Relaxed structures: amorphous Hf66La28Al6 oxynitride with 41% N

A learned potential made each cell by melting and quenching, and DFT then relaxed it at 0 K.

A cell of the glass, with its volume free (Al2Hf27La11N25O36), relaxed in r2SCAN+rVV10:
101
Lattice="11.2779 0 0 0 11.2779 0 0 0 11.2779" pbc="T T T"
Hf 10.792 3.656 0.055
La 2.151 1.469 0.223
O 1.367 4.504 0.271
La 0.343 9.466 0.318
O 5.343 2.452 0.51
N 4.116 5.804 0.458
Hf 5.982 7.055 0.49
O 4.212 11.155 0.532
O 7.147 0 0.621
Al 7.959 3.796 0.562
O 2.857 8.488 0.896
O 9.414 4.82 1.031
Al 5.648 0.77 1.072
O 7.924 7.459 1.076
La 9.083 0.838 1.617
N 0.02 2.389 1.571
O 1.428 6.539 1.833
O 10.003 9.999 1.813
O 1.404 11.098 1.765
O 7.66 3.091 2.178
Hf 1.574 4.247 2.315
Hf 3.441 6.919 2.341
N 5.492 7.621 2.427
N 2.622 2.489 2.607
La 4.92 3.446 2.765
La 3.403 10.185 2.776
O 5.538 0.547 2.895
Hf 7.652 8.015 2.954
Hf 0.927 1.28 3.236
N 3.222 5.149 3.382
O 9.663 7.601 3.445
La 8.815 4.689 3.512
N 11.267 4.767 3.518
Hf 0.261 6.865 3.556
O 7.974 9.94 3.589
O 10.242 0.538 3.765
O 0.676 8.948 3.885
Hf 10.081 9.78 3.9
O 2.356 0.164 4.156
N 3.164 7.86 4.176
N 7.236 6.561 4.362
Hf 5.308 7.416 4.598
Hf 6.538 11.159 4.574
O 5.288 2.987 4.846
N 5.845 9.263 5.145
N 0.538 2.018 5.228
Hf 2.845 5.795 5.365
O 8.016 0.928 5.494
Hf 0.324 4.01 5.52
N 0.742 6.552 5.48
La 3.272 1.727 5.58
O 9.475 3.833 5.617
Hf 1.683 8.723 5.714
Hf 10.116 0.963 5.927
N 10.023 10.169 5.913
N 4.741 6.147 6.134
N 5.475 0.43 6.329
N 2.437 4.035 6.345
N 2.877 10.181 6.423
La 6.044 4.295 6.577
La 7.622 7.71 6.917
Hf 4.789 9.89 6.906
O 2.576 7.31 6.964
Hf 7.178 0.844 7.491
O 7.921 5.423 7.511
N 0.063 4.237 7.577
O 0.672 9.131 7.608
Hf 9.34 4.02 7.721
N 8.96 1.975 7.826
O 11.153 0.413 7.868
N 2.652 1.536 7.897
O 5.449 8.167 7.874
N 7.763 10.17 7.933
O 5.799 2.517 8.023
La 0.406 6.724 8.01
Hf 9.894 9.769 8.029
Hf 4.103 6.748 8.151
Hf 1.85 10.877 8.157
Hf 1.877 3.506 8.302
N 9.496 7.803 8.351
O 5.069 5.13 8.792
O 4.091 10.598 8.796
Hf 4.458 1.416 8.926
O 2.276 5.402 9.133
O 6.325 0.538 9.44
Hf 10.058 1.284 9.411
O 9.798 4.636 9.647
O 3.1 7.785 9.655
O 0.441 2.419 9.869
O 3.516 2.931 9.907
Hf 7.319 10.241 10.093
N 9.553 10.688 10.09
N 1.875 10.614 10.204
La 9.078 6.588 10.446
Hf 4.996 4.301 10.615
O 0.279 7.176 10.565
N 5.873 8.775 10.638
Hf 3.788 9.516 10.55
Hf 2.113 6.41 10.932
O 9.001 2.45 10.982
N 6.828 5.08 11.156

A cell of the glass, with its volume free (Al3Hf25La11N24O35), relaxed in r2SCAN+rVV10:
98
Lattice="11.1003 0 0 0 11.1003 0 0 0 11.1003" pbc="T T T"
Hf 6.688 10.241 0.106
N 9.51 1.346 0.189
Hf 10.32 3.196 0.525
La 2.301 4.698 0.484
La 0.09 6.952 0.562
O 1.189 10.495 0.59
Hf 2.07 1.224 0.731
O 6.574 0.986 0.831
O 3.315 2.812 0.917
O 5.656 4.955 0.861
O 3.404 6.648 1.092
La 7.94 5.763 1.444
La 2.952 9.02 1.355
O 5.064 9.917 1.503
O 6.036 7.336 1.621
O 9.981 10.3 1.679
O 0.652 2.089 1.894
Hf 8.582 0.876 2.021
O 0.192 4.565 1.967
N 9.573 7.307 2.204
N 7.543 9.922 2.186
N 8.671 3.32 2.26
N 3.087 0.594 2.356
O 5.301 2.686 2.532
Hf 4.722 5.861 2.506
Al 9.098 9.051 2.581
O 1.191 8.243 2.688
Hf 5.234 0.532 2.89
Hf 6.096 8.714 3.09
O 3.108 4.71 3.178
Hf 3.207 2.557 3.288
La 0.558 10.909 3.311
Hf 10.664 3.166 3.409
O 7.132 1.173 3.645
Hf 7.041 3.263 3.569
O 6.348 5.191 3.629
N 9.821 1.268 3.701
O 4.481 7.392 3.859
Hf 10.864 7.409 3.896
O 4.939 10.024 4.118
N 9.998 9.183 4.257
N 4.337 1.605 4.645
N 1.525 2.85 4.574
O 7.146 7.94 4.598
O 10.708 4.341 5.093
Hf 2.036 4.951 5.098
O 9.416 6.687 5.221
O 1.326 6.844 5.26
O 1.523 10.343 5.323
Hf 8.44 1.091 5.426
N 7.9 3.211 5.47
La 3.279 8.997 5.483
O 3.869 5.104 5.778
Hf 8.704 8.613 5.805
O 7.678 10.34 5.752
La 5.867 6.452 5.874
Hf 9.197 5.003 6.339
Hf 0.433 2.69 6.426
N 10.227 1.067 6.524
Hf 3.802 1.369 6.54
Hf 0.448 10.66 7.031
N 4.477 10.562 7.099
O 7.266 5.138 7.173
N 1.809 1.367 7.305
N 1.622 4.468 7.251
O 10.139 9.143 7.28
N 7.245 1.145 7.392
Hf 6.636 3.09 7.353
O 7.297 8.436 7.457
N 4.627 2.935 7.591
O 2.01 9.291 7.699
Hf 6.475 10.356 7.679
Hf 3.608 4.704 7.842
N 10.065 3.756 7.874
N 9.513 6.487 7.934
O 4.445 6.601 7.862
La 0.707 7.29 7.984
La 9.046 1.565 8.894
Al 0.491 4.249 8.866
Hf 8.749 8.196 9.018
Hf 3.524 10.054 8.994
O 0.184 0.173 9.11
Al 1.472 1.447 9.089
Hf 8.477 5.092 9.199
N 7.284 3.377 9.289
N 5.489 9.839 9.569
O 1.038 5.719 9.719
O 3.913 4.745 9.844
O 2.893 0.691 9.917
N 8.335 10.156 9.854
O 7.555 6.806 10.023
N 0.868 2.861 10.127
N 10.549 8.41 10.067
La 4.996 6.915 10.193
O 3.114 8.48 10.16
Hf 10.369 10.364 10.761
La 5.503 2.949 10.922
N 9.576 4.93 10.872

A cell of the glass, with its volume free (Al2Hf27La11N25O36), relaxed in r2SCAN+rVV10:
101
Lattice="11.3241 0 0 0 11.3241 0 0 0 11.3241" pbc="T T T"
N 8.342 7.273 0.053
O 6.138 9.761 0.058
Hf 10.123 10.879 0.081
Hf 10.386 6.411 0.211
Hf 4.217 4.406 0.308
N 1.147 6.554 0.425
O 3.397 11.286 0.364
O 10.597 4.388 0.499
O 6.883 1.111 0.845
O 5.46 6.005 0.761
O 4.368 2.546 1.141
N 7.374 3.95 1.102
N 10.386 9.138 1.052
Hf 4.397 9.622 1.09
Hf 1.256 4.381 1.24
O 1.634 2.278 1.345
N 9.733 1.066 1.374
O 2.166 9.216 1.695
N 3.207 5.246 1.968
Hf 2.382 7.181 2.038
Hf 8.715 8.179 2.149
Hf 3.16 1.014 2.207
Hf 6.145 2.686 2.153
O 9.912 6.441 2.285
O 4.333 8.005 2.324
Hf 8.227 0.295 2.601
O 7.597 9.787 2.584
Hf 5.31 6.224 2.839
O 7.175 6.949 2.835
O 4.374 10.739 2.788
La 8.403 4.897 3.108
La 11.173 2.093 3.189
N 0.785 4.36 3.216
O 1.608 0.481 3.406
La 0.487 9.666 3.391
N 5.7 4.244 3.518
N 7.063 1.567 3.666
O 1.333 7.512 3.661
N 3.844 1.86 3.979
O 9.705 8.532 3.962
La 2.972 4.229 4.173
N 9.556 0.233 4.28
O 9.539 3.312 4.434
N 4.191 6.576 4.601
La 11.21 5.991 4.704
La 4.211 9.071 4.672
Hf 5.497 1.354 5.09
Al 6.195 4.345 5.301
O 7.505 5.474 5.265
Hf 2.48 0.917 5.39
Hf 9.101 9.86 5.4
Hf 8.547 1.937 5.475
O 0.992 2.263 5.47
N 2.11 10.199 5.572
O 1.886 5.502 5.949
O 7.301 8.918 5.884
N 5.136 10.87 6.029
N 6.726 2.751 6.061
O 10.709 9.184 6.422
Hf 3.64 6.256 6.559
N 8.048 0.022 6.676
O 4.131 1.838 6.656
O 5.126 4.914 6.681
N 9.848 6.059 6.846
Al 6.595 10.203 6.93
La 7.19 6.869 6.978
O 4.657 7.968 6.971
Hf 0.342 2.089 7.364
N 9.558 2.511 7.385
Hf 1.142 10.208 7.406
N 2.033 0.813 7.686
Hf 4.109 0.02 7.849
O 10.844 0.17 7.868
Hf 10.385 7.674 7.969
La 5.711 3.071 8.215
Hf 9.939 4.6 8.246
Hf 8.94 0.668 8.309
O 8.614 8.375 8.388
N 0.595 3.756 8.527
O 2.976 9.79 8.544
O 2.995 6.542 8.622
O 0.684 8.638 8.635
N 5.865 10.061 8.672
Hf 4.524 8.288 9.006
O 7.388 1.726 9.316
O 4.679 1.179 9.443
N 6.261 7.222 9.412
O 8.264 4.647 9.451
Hf 1.493 5.438 9.475
N 10.813 6.202 9.451
O 5.465 4.408 10.03
Hf 7.567 8.73 10.097
N 8.486 10.785 10.111
La 2.248 1.65 10.316
Hf 6.394 0.245 10.363
O 0.552 11.304 10.57
N 2.454 4.107 10.7
Hf 6.936 5.741 10.724
La 1.5 9.106 10.748
O 3.715 8.405 10.877
La 8.771 2.761 11.158

A cell of the glass, with its volume free (Al3Hf25La11N24O35), relaxed in r2SCAN+rVV10:
98
Lattice="11.1666 0 0 0 11.1666 0 0 0 11.1666" pbc="T T T"
O 9.273 0.151 0.231
La 8.026 7.696 0.167
O 0.577 1.189 0.391
Hf 9.737 2.059 0.426
O 6.99 9.984 0.387
O 3.254 6.642 0.612
O 11.015 3.827 0.676
Hf 5.074 6.026 0.859
Hf 5.397 11.047 0.915
O 0.331 9.082 1.047
N 3.989 9.525 0.98
Hf 4.208 2.97 1.226
Hf 7.187 3.543 1.553
O 3.724 1.017 1.775
N 8.2 5.315 1.847
O 11.16 6.474 1.914
La 1.792 10.856 1.994
O 5.947 1.906 2.163
O 6.045 7.314 2.231
O 5.451 4.461 2.343
N 9.076 2.479 2.407
Hf 10.208 4.735 2.357
Al 10.754 8.15 2.44
N 8.892 8.343 2.44
La 8.307 10.618 2.441
O 2.874 3.744 2.488
Hf 4.697 8.79 2.809
N 5.943 10.389 2.846
Hf 7.832 6.742 3.252
Hf 4.873 0.781 3.748
O 0.959 1.148 3.752
N 11.105 3.817 3.927
N 3.277 10.438 4.04
Hf 10.222 1.993 4.132
Hf 1.875 3.228 4.145
N 0.317 8.597 4.111
O 9.492 5.939 4.219
N 3.828 7.458 4.163
La 4.658 4.924 4.438
N 9.278 0.075 4.615
N 3.704 2.123 4.858
O 6.804 6.118 4.852
Hf 2.279 8.62 4.926
O 2.454 4.676 5.316
O 6.073 0.504 5.445
O 6.282 3.435 5.425
Hf 2.355 0.587 5.571
Hf 10.807 6.786 5.577
O 6.198 8.6 5.649
Hf 10.546 9.964 5.655
Al 4.75 7.606 5.766
O 1.018 2.12 6.066
O 9.331 2.436 6.053
La 8.144 4.641 6.056
Hf 8.094 0.699 6.341
N 9.546 8.267 6.289
N 1.468 7.249 6.424
N 1.313 10.163 6.405
Al 7.7 8.417 6.537
Hf 5.215 2.264 6.628
O 4.608 6.091 6.639
N 3.763 8.879 6.645
Hf 5.278 10.172 7.004
O 3.877 0.574 7.053
O 7.425 10.051 7.196
N 10.192 5.608 7.269
N 9.846 0.06 7.47
La 2.406 5.255 7.493
Hf 10.84 1.783 7.597
O 7.611 7.186 7.786
N 6.828 1.542 7.855
Hf 2.067 8.684 7.856
N 4.758 3.458 8.214
Hf 9.68 7.548 8.439
O 7.749 4.337 8.579
La 5.804 5.91 8.605
O 1.344 1.487 8.811
O 3.079 7.233 9.02
O 0.347 8.215 8.998
Hf 9.765 4.628 9.055
N 5.157 9.971 9.078
La 3.515 0.779 9.354
N 10.225 2.586 9.44
O 0.972 4.724 9.441
Hf 6.354 2.932 9.476
La 7.564 10.911 9.488
O 9.024 9.054 9.631
O 2.348 9.848 9.653
N 9.664 6.325 10.095
La 11.093 10.363 10.084
Hf 1.06 2.9 10.348
Hf 4.167 8.569 10.257
N 5.757 7.228 10.539
O 5.555 1.322 10.586
O 2.986 2.733 10.816
La 1.02 6.68 10.944
O 7.919 2.741 10.994
N 5.607 4.194 11.081

A cell of the glass, with its volume free (Al2Hf27La11N25O36), relaxed in r2SCAN+rVV10:
101
Lattice="11.2729 0 0 0 11.2729 0 0 0 11.2729" pbc="T T T"
Hf 9.764 8.458 0.232
N 2.154 7.476 0.52
La 2.37 9.887 0.508
N 8.734 1.727 0.688
O 7.854 7.441 0.651
O 8.453 10.01 0.772
Hf 3.973 6.688 0.929
Hf 7.647 5.413 1.228
O 6.605 3.701 1.484
N 0.678 4.546 1.631
Hf 0.647 6.638 1.634
O 6.336 0.792 1.742
Hf 10.293 2.994 1.675
N 4.387 8.404 1.903
O 9.288 4.762 2.099
O 3.923 5.09 2.076
La 6.724 8.966 2.085
O 3.326 0.949 2.206
O 0.599 1.513 2.202
Al 7.528 2.232 2.222
N 10.535 8.061 2.19
La 9.895 11.183 2.154
La 2.452 3.24 2.363
O 7.076 6.286 2.935
N 1.835 9.977 2.927
Al 1.829 0.505 3.135
N 9.241 2.096 3.22
Hf 5.063 1.042 3.324
O 1.785 7.167 3.374
O 8.056 10.219 3.524
Hf 3.573 8.898 3.653
Hf 0.403 8.787 3.837
N 6.592 2.371 3.922
O 4.026 2.73 4.039
La 5.461 4.674 3.995
N 4.939 10.4 4.126
La 9.122 5.906 4.32
O 10.742 10.567 4.408
O 1.921 1.3 4.722
O 4.197 7.287 4.753
O 9.833 8.162 4.944
Hf 8.264 2.27 5.104
Hf 8.88 9.974 5.247
Hf 2.308 6.451 5.362
O 6.961 5.631 5.638
N 0.346 5.891 5.645
N 9.394 3.905 5.662
N 1.444 8.528 5.651
N 3.369 4.667 5.844
Hf 3.15 2.602 5.925
O 8.953 0.591 5.963
Hf 5.437 10.585 6.137
La 0.132 0.816 6.228
O 4.612 1.166 6.346
O 7.16 9.371 6.298
Hf 10.824 7.617 6.684
Hf 11.019 4.385 6.873
La 5.34 7.115 6.854
N 1.339 2.918 7.01
N 7.216 2.755 7.095
N 4.259 9.432 7.147
Hf 7.883 4.687 7.191
N 9.422 6.314 7.26
O 9.706 9.586 7.265
Hf 2.293 8.923 7.434
N 2.897 6.814 7.511
O 1.392 10.736 7.912
Hf 2.722 4.773 7.983
Hf 5.72 1.895 8.081
O 6.176 11.061 8.127
Hf 7.904 9.543 8.341
N 3.971 3.081 8.38
O 9.554 4.125 8.436
O 6.553 5.698 8.441
N 0.486 8.222 8.463
O 10.866 0.942 8.639
N 0.758 5.172 8.796
O 6.21 8.387 8.826
Hf 10.884 10.16 9.012
La 1.907 1.58 9.265
Hf 9.97 6.032 9.288
Hf 4.735 9.96 9.286
La 9.077 2.196 9.524
N 8.882 8.062 9.531
O 8.587 10.982 9.5
O 3.156 8.695 9.63
Hf 1.7 7.113 9.752
O 3.479 0.091 9.951
N 6.41 1.918 10.028
Hf 7.095 6.954 9.977
O 3.059 5.475 10.129
O 8.374 5.35 10.473
O 10.973 2.984 10.83
La 4.897 3.677 10.752
Hf 1.033 4.402 10.866
N 11.126 6.548 10.95
O 5.901 10.039 10.944
N 11.235 9.922 10.987
Hf 7.195 0.363 11.172
O 2.549 3.057 11.196
O 5.717 6.062 11.264

A cell of the glass, with its volume free (Al2Hf27La12N26O36), relaxed in r2SCAN+rVV10:
103
Lattice="11.474 0 0 0 11.474 0 0 0 11.474" pbc="T T T"
O 10.145 7.656 0.317
Hf 10.712 2.592 0.493
O 2.37 6.256 0.466
Hf 5.594 9.037 0.971
N 0.894 9.886 1.107
O 0.855 4.005 1.307
O 5.109 7.133 1.372
O 8.138 6.19 1.453
Hf 4.792 2.372 1.559
Hf 6.035 5.461 1.621
Hf 8.496 8.26 1.611
O 9.074 3.237 1.665
N 4.224 4.358 1.872
La 10.486 5.639 1.917
La 2.384 8.242 1.942
N 11.264 1.476 2.141
O 9.323 10.113 2.163
Hf 2.363 5.053 2.256
N 3.58 0.983 2.447
Hf 11.147 10.95 2.356
N 6.882 9.027 2.668
N 4.231 9.445 2.706
O 6.332 3.007 2.755
O 0.984 6.546 3.146
Hf 9.882 2.448 3.366
O 9.296 7.297 3.423
O 3.587 6.681 3.504
N 6.348 6.032 3.621
Hf 5.358 7.872 3.718
Hf 7.915 10.616 3.659
Hf 4.182 11.126 3.814
N 9.778 4.492 3.931
N 8.546 1.106 3.982
O 2.197 4.284 4.13
O 11.364 10.574 4.234
O 6.11 11.421 4.232
Hf 8.209 5.679 4.439
Hf 6.751 2.009 4.612
La 4.718 4.51 4.632
La 1.968 1.918 4.727
O 4.682 2.2 5.033
O 11.117 2.189 5.016
Hf 2.086 6.743 4.976
La 10.568 8.487 5.085
O 1.74 8.619 5.206
O 7.189 3.957 5.356
N 8.561 9.949 5.425
O 3.103 11.375 5.539
N 5.489 8.474 5.66
La 10.975 4.323 5.911
O 8.898 6.484 6.125
N 3.632 6.002 6.239
La 9.682 0.63 6.294
N 0.829 6.212 6.532
N 7.063 1.516 6.594
Hf 6.916 9.589 6.617
O 2.216 3.161 6.729
La 4.746 1.04 7.22
Hf 4.987 7.173 7.236
O 9.438 3.383 7.289
O 11.076 8.676 7.337
La 1.821 9.806 7.317
O 0.344 0.25 7.452
Hf 7.319 3.309 7.496
Hf 2.336 4.956 7.474
N 6.499 5.459 7.716
Al 8.014 6.586 7.689
N 7.084 8.164 7.999
O 6.155 10.643 8.167
Hf 11.295 6.928 8.281
N 3.867 8.567 8.371
O 9.289 0.449 8.533
N 5.462 2.97 8.669
O 0.474 4.822 8.673
N 9.378 6.164 8.898
Hf 10.115 3.949 9.229
N 3.342 5.317 9.239
Hf 11.144 0.43 9.306
O 3.936 0.64 9.387
O 8.179 3.123 9.428
Hf 5.467 4.951 9.414
Hf 5.705 9.006 9.429
N 1.081 7.73 9.649
O 5.26 7.01 9.755
O 1.205 10.606 9.85
N 0.008 2.376 10.046
Al 4.898 1.962 10.113
Hf 3.077 7.305 10.068
La 7.906 11.32 10.292
O 10.122 10.407 10.464
La 1.933 3.991 10.626
Hf 8.439 6.274 10.82
Hf 0.018 9.094 10.917
O 5.578 10.431 10.961
N 6.76 4.947 11.099
N 9.798 4.57 11.15
O 9.153 1.448 11.321
O 3.563 2.428 11.25
N 7.347 8.378 11.319
La 2.997 11.234 11.3
Hf 7.789 3.072 11.437
O 3.621 8.82 11.37
N 6.178 1.805 11.46
